Relaxed surfaces of Th7Ni2N5 (Cmmm)

Miller indices refer to the conventional cell with roughly a = 3.7 Å, b = 37.9 Å, c = 3.7 Å. A slab's termination, or an adsorbate's site, needn't be the most stable one. Unless it was free, the lattice is the bulk crystal's, which may come from another functional.

A (010) slab (5 N, 2 Ni and 7 Th atoms), relaxed in r2SCAN with the first 6 atoms held:
14
Lattice="3.6698 0 0 0 3.685 0 0 0 32.055" pbc="T T F"
Th 0 0 13.956
N 1.835 1.843 14.026
N 0 0 16.495
Th 1.835 1.843 16.531
Th 0 0 19.101
N 1.835 1.843 19.101
Th 1.835 0 8.04
Ni 0 1.843 8.572
Ni 0 0 10.346
Th 1.835 1.843 11.459
Th 1.835 1.843 21.623
N 0 0 21.777
Th 0 0 24.162
N 1.835 1.843 24.176

A (101) slab (40 N, 16 Ni and 56 Th atoms), relaxed in r2SCAN:
112
Lattice="5.2007 0 0 0 37.8889 0 0 0 24.7211" pbc="T T F"
Th 2.642 7.578 7.758
Th 2.642 30.311 7.758
Ni 0.03 8.356 7.862
Ni 0.03 29.533 7.862
Th 0.012 0 8.071
N 0.019 2.55 8.138
Th 2.613 2.564 8.074
Th 0.018 5.064 8.063
N 2.597 5.082 8.067
Th 0.018 32.824 8.063
N 2.597 32.807 8.067
N 0.019 35.339 8.138
Th 2.613 35.325 8.074
N 2.615 0 8.162
Ni 3.96 10.325 8.841
Ni 3.96 27.563 8.841
Th 1.3 11.16 8.919
Th 1.3 26.729 8.919
Th 3.87 13.797 9.086
N 1.295 13.872 9.133
Th 1.27 16.35 9.064
Th 3.866 18.944 9.075
Th 1.27 21.539 9.064
N 1.295 24.017 9.133
Th 3.87 24.092 9.086
N 3.86 16.332 9.162
N 1.268 18.944 9.162
N 3.86 21.557 9.162
Ni 2.586 8.653 10.264
Ni 2.586 29.236 10.264
N 0.007 0 10.385
N 2.607 2.598 10.391
N 0.022 5.136 10.379
N 0.022 32.753 10.379
N 2.607 35.291 10.391
Th 5.192 7.768 10.458
Th 5.192 30.121 10.458
Th 2.607 0 10.649
Th 2.608 5.2 10.62
Th 2.608 32.689 10.62
Th 0.006 2.593 10.65
Th 0.006 35.296 10.65
N 3.867 13.79 11.393
N 1.265 16.339 11.367
N 3.864 18.944 11.366
N 1.265 21.549 11.367
N 3.867 24.099 11.393
Ni 1.262 10.316 11.584
Th 3.86 11.171 11.601
Th 1.263 13.723 11.646
Th 1.262 18.944 11.634
Th 1.263 24.166 11.646
Th 3.86 26.718 11.601
Ni 1.262 27.573 11.584
Th 3.862 16.343 11.651
Th 3.862 21.546 11.651
Th 0.001 0 13.087
Th 2.601 2.601 13.071
Th 5.2 5.221 13.075
Th 2.604 7.773 13.12
Ni 0 8.628 13.137
Ni 0 29.261 13.137
Th 2.604 30.116 13.12
Th 5.2 32.667 13.075
Th 2.601 35.287 13.071
N 2.596 5.154 13.328
N 2.596 32.735 13.328
N 2.599 0 13.355
N 5.198 2.605 13.354
N 5.198 35.284 13.354
Th 3.855 13.744 14.101
Th 1.256 16.351 14.071
Th 3.856 18.944 14.072
Th 1.256 21.538 14.071
Th 3.855 24.145 14.101
Th 1.271 11.176 14.263
N 1.24 13.809 14.342
N 3.857 16.346 14.33
N 1.255 18.944 14.336
N 3.857 21.543 14.33
N 1.24 24.08 14.342
Th 1.271 26.713 14.263
Ni 3.877 10.292 14.457
Ni 3.877 27.597 14.457
Th 2.597 0 15.646
N 5.195 0 15.559
N 2.603 2.612 15.559
Th 2.593 5.147 15.635
N 5.168 5.072 15.589
Th 2.593 32.741 15.635
N 5.168 32.817 15.589
N 2.603 35.277 15.559
Th 5.193 2.595 15.657
Th 5.193 35.294 15.657
Th 5.163 7.785 15.802
Th 5.163 30.104 15.802
Ni 2.503 8.619 15.88
Ni 2.503 29.27 15.88
N 1.244 16.394 16.583
Th 3.85 16.38 16.647
N 3.848 18.944 16.56
N 1.244 21.494 16.583
Th 3.85 21.509 16.647
Th 1.245 13.88 16.658
N 3.866 13.862 16.654
Th 1.25 18.944 16.65
Th 1.245 24.009 16.658
N 3.866 24.026 16.654
Ni 1.232 10.588 16.859
Ni 1.232 27.301 16.859
Th 3.822 11.367 16.963
Th 3.822 26.522 16.963

A (111) slab (20 N, 8 Ni and 28 Th atoms), relaxed in r2SCAN:
56
Lattice="5.2007 0 0 -1.3055 18.989 0 0 0 24.5872" pbc="T T F"
Ni 1.288 10.408 7.848
Th 3.878 11.202 7.797
Th 1.303 13.7 8.222
N 3.923 13.694 8.221
N 1.307 16.225 8.428
Th 3.911 16.208 8.364
Th 1.314 18.772 8.514
N -1.29 18.763 8.602
Th 0.018 2.373 8.655
Ni 2.538 8.389 8.739
N 2.632 2.392 8.758
Th 2.621 4.912 8.813
Th -0.006 7.552 8.776
N -0.003 4.842 8.859
Ni 3.923 9.98 10.239
Th 1.319 10.863 10.465
N 1.299 13.503 10.529
N 3.917 16.041 10.674
Th 3.912 13.421 10.76
N 1.317 18.64 10.812
Th 1.316 16.027 10.934
N 0.023 2.25 10.956
N 2.626 4.793 11.119
Th 3.919 18.624 11.077
Th 2.627 2.226 11.239
Th 0.029 4.843 11.38
Th 2.636 7.398 11.463
Ni 0.037 8.246 11.483
Ni 1.311 9.853 13.104
Th 3.913 10.701 13.124
Th 1.319 13.256 13.207
Th 3.922 15.872 13.349
N 3.923 13.306 13.469
Th 1.325 18.464 13.51
N 1.326 15.848 13.631
Th 0.032 2.071 13.653
Th 2.637 4.678 13.827
N 3.926 18.448 13.775
N 2.632 2.058 13.913
N 0.05 4.596 14.058
Th 0.029 7.236 14.122
Ni 2.626 8.119 14.348
N 1.352 13.257 15.729
Ni 4.011 9.71 15.849
Th 1.355 10.547 15.811
Th 3.929 13.186 15.774
N 3.918 15.707 15.83
Th 1.331 15.725 15.932
N 1.333 18.325 15.985
Th 3.929 18.316 16.073
N 0.042 1.874 16.159
Th 2.638 1.891 16.223
Th 0.046 4.399 16.365
N 2.626 4.405 16.366
Ni 0.06 7.691 16.74
Th 2.671 6.896 16.79

A (131) slab (25 N, 10 Ni and 35 Th atoms), relaxed in r2SCAN with the first 28 atoms held:
70
Lattice="5.2007 0 0 1.284 19.3418 0 0 0 28.5895" pbc="T T F"
Th 1.327 17.244 12.101
N 3.927 17.244 12.101
Th 2.643 0.42 12.62
N 0.043 0.455 12.627
Ni 3.938 8.247 12.904
N 2.643 2.873 13.125
Th 5.244 2.941 13.139
Th 1.338 9.223 13.105
Th 2.643 5.399 13.645
N 1.338 11.75 13.625
Th 3.938 11.681 13.611
Ni 5.244 6.376 13.846
Th 1.338 14.203 14.13
N 3.938 14.168 14.123
N 1.338 16.72 14.648
Th 3.938 16.72 14.648
Th 1.338 19.237 15.167
N 3.938 19.272 15.174
Ni 1.349 7.722 15.451
N 5.254 2.348 15.672
Th 2.654 2.417 15.686
Th 3.949 8.699 15.652
Th 5.254 4.875 16.192
Th 1.349 11.157 16.158
N 3.949 11.225 16.172
Ni 2.654 5.851 16.393
N 1.349 13.643 16.67
Th 3.949 13.678 16.677
Ni 3.773 9.769 7.808
Th 1.233 10.523 7.868
Th 2.532 7.072 8.358
Ni 5.124 7.822 8.581
N 1.306 12.811 8.57
Th 3.897 12.843 8.696
N 3.93 15.285 9.08
Th 1.315 15.263 9.178
N 1.317 17.758 9.582
Th 3.922 17.741 9.679
N 2.635 0.955 10.104
Th 5.237 0.897 10.175
Ni 1.416 8.852 10.274
N 5.215 3.316 10.623
Th 3.969 9.721 10.555
Th 2.641 3.344 10.66
Th 5.245 5.901 10.894
N 3.903 12.26 11.039
Ni 2.667 6.832 11.084
Th 1.317 12.203 11.127
N 1.319 14.732 11.571
Th 3.92 14.728 11.641
Th 1.348 16.189 17.138
N 3.949 16.198 17.17
Th 3.952 18.691 17.639
N 1.329 18.754 17.793
Ni 3.976 7.265 18.13
Th 5.263 1.943 18.227
Th 1.35 8.178 18.27
N 2.658 1.866 18.482
Th 3.955 10.726 18.588
Th 2.677 4.54 18.729
N 1.385 10.672 18.707
Ni 5.29 5.292 18.867
Th 1.357 13.17 19.108
N 3.954 13.132 19.211
Th 3.952 15.608 19.551
N 1.357 15.593 19.69
Th 1.356 18.061 20.121
N 3.959 18.397 20.144
N 0.296 1.004 20.458
Th 2.568 1.24 20.701
